Relaxed structures from a DFT study of Sn on In's site next to a vacancy of In in In2O3 (Ia-3); on the In site with 6 O at a mean 2.18 Å and the In site with 6 O at a mean 2.19 Å

They can include metastable forms, forms that only their symmetry keeps from distorting, and reference structures, such as a clean host or a free molecule. Many lattices were held, and may come from another functional. Learned potentials proposed many of the starting structures, and made any amorphous part.

A supercell with the defect (62 In, 96 O and 1 Sn atoms, charge -1, net moment 1 μB), relaxed in HSE06:
159
Lattice="0 -10.157 -10.157 0 -10.157 10.157 -10.157 0 10.157" pbc="T T T"
In -2.114 -10.277 -7.628
O -1.008 -11.551 -6.332
O -1.416 -8.785 -6.093
In -2.515 -12.355 -5.097
In -0.015 -10.186 -5.09
O -1.426 -13.914 -4.079
O -3.65 -8.816 -4.116
O -0.967 -6.496 -3.756
O -4.105 -11.579 -3.741
O -1.331 -11.144 -3.583
In -0.004 -12.7 -2.867
In -2.208 -15.249 -2.522
In -2.883 -10.165 -2.533
In -2.188 -5.082 -2.533
In -0.004 -17.779 -2.183
In -5.09 -12.689 -2.201
In -0.001 -7.612 -2.196
O -3.727 -14.27 -1.414
O -6.463 -11.129 -1.415
O -1.348 -9.19 -1.409
O -4.113 -8.747 -1.354
O -0.95 -3.658 -1.403
O -0.966 -13.834 -1.331
O -1.42 -16.608 -0.96
O -3.678 -11.509 -0.967
O -1.411 -6.44 -1.002
In -0.005 -15.24 0.012
In -2.546 -13.042 0
In -7.665 -12.36 0.044
In -5.094 -10.161 -0.003
In -0.004 -10.152 0.001
In -2.54 -7.949 -0.01
In -5.071 -5.068 0.001
In -2.467 -2.891 0.034
Sn -0.002 -0.036 0.01
O -1.5 -1.164 0.761
O -3.635 -16.581 0.965
O -1.425 -11.504 0.964
O -6.469 -8.779 0.951
O -3.699 -6.45 0.956
O -8.706 -10.875 1.193
O -0.866 -18.921 1.293
O -4.116 -13.817 1.347
O -0.976 -8.734 1.348
O -1.475 -4.287 1.253
O -4.15 -3.64 1.346
O -1.35 -14.259 1.422
O -6.045 -11.573 1.359
O -3.731 -9.199 1.411
O -6.438 -6.033 1.417
In -0.002 -12.69 2.191
In -5.076 -7.613 2.183
In -2.89 -15.234 2.535
In -2.196 -10.152 2.53
In -7.285 -10.133 2.519
In -2.878 -5.068 2.52
In -5.092 -12.689 2.882
In -10.144 -7.625 2.891
In -0.008 -7.595 2.875
In -5.083 -2.541 2.888
O -1.34 -16.191 3.639
O -3.769 -0.975 3.63
O -4.11 -16.65 3.732
O -6.47 -14.252 3.675
O -0.969 -11.568 3.728
O -3.733 -11.123 3.655
O -8.8 -9.182 3.676
O -6.046 -8.729 3.73
O -4.107 -6.499 3.728
O -1.35 -6.058 3.683
O -6.43 -4.105 3.662
O -9.164 -13.834 3.818
O -3.687 -13.886 4.1
O -6.496 -11.481 4.11
O -1.423 -8.81 4.106
O -8.731 -6.416 4.109
O -3.657 -3.746 4.119
In -2.532 -17.433 5.063
In -5.085 -15.241 5.072
In -0.003 -15.232 5.071
In -7.569 -12.994 5.133
In -2.551 -12.345 5.066
In -5.076 -10.147 5.076
In -0.003 -10.141 5.072
In -7.623 -7.965 5.088
In -2.559 -7.281 5.071
In -5.078 -5.077 5.074
In -0.043 -5.112 5.122
In -7.62 -2.882 5.078
In -5.069 -0.002 5.066
O -6.5 -16.576 6.046
O -1.435 -13.887 6.013
O -8.721 -11.504 6.082
O -3.653 -8.822 6.061
O -6.499 -6.423 6.053
O -6.034 -13.819 6.433
O -4.118 -11.583 6.414
O -9.198 -8.75 6.423
O -0.992 -6.53 6.444
O -6.051 -3.655 6.41
O -6.424 -19.338 6.493
O -3.734 -16.209 6.49
O -8.808 -14.274 6.493
O -1.358 -11.11 6.48
O -6.42 -9.183 6.506
O -3.739 -6.058 6.503
O -8.814 -4.098 6.491
In -0.021 -12.691 7.242
In -5.07 -17.776 7.269
In -5.075 -7.623 7.282
In -7.27 -15.24 7.624
In -7.964 -10.154 7.63
In -2.887 -10.186 7.636
In -7.276 -5.071 7.625
In -5.065 -12.707 7.98
O -8.816 -16.215 8.738
O -3.731 -14.274 8.734
O -6.419 -11.124 8.741
O -8.805 -6.065 8.722
O -6.057 -16.66 8.806
O -9.186 -11.587 8.833
O -1.295 -9.244 8.767
O -4.073 -8.746 8.819
O -6.039 -6.507 8.816
O -9.281 -1.355 8.796
O -8.795 -18.982 9.217
O -6.512 -13.894 9.183
O -3.675 -11.531 9.176
O -8.733 -8.822 9.191
O -6.468 -3.715 9.155
In -7.621 -17.426 10.165
In -7.615 -12.344 10.161
In -5.047 -10.178 10.176
In -2.523 -7.991 10.187
In -7.614 -7.277 10.155
In -5.085 -5.076 10.156
In -10.135 -5.028 10.179
O -8.567 -3.866 11.017
O -8.741 -13.885 11.127
O -6.475 -8.822 11.118
O -9.191 -16.649 11.506
O -6.063 -11.572 11.505
O -9.168 -6.54 11.498
O -8.821 -11.114 11.591
O -3.684 -9.195 11.599
O -6.384 -6.075 11.582
In -5.05 -7.635 12.346
In -7.954 -5.054 12.615
In -7.963 -15.227 12.697
In -7.273 -10.145 12.694
O -8.812 -9.149 13.819
O -9.19 -13.806 13.888
O -6.049 -8.726 13.89
O -6.523 -11.489 14.268
O -8.732 -6.356 14.259
In -7.614 -7.939 15.224
O -8.745 -11.491 16.206
O -9.179 -8.72 16.583
In -7.967 -10.15 17.77
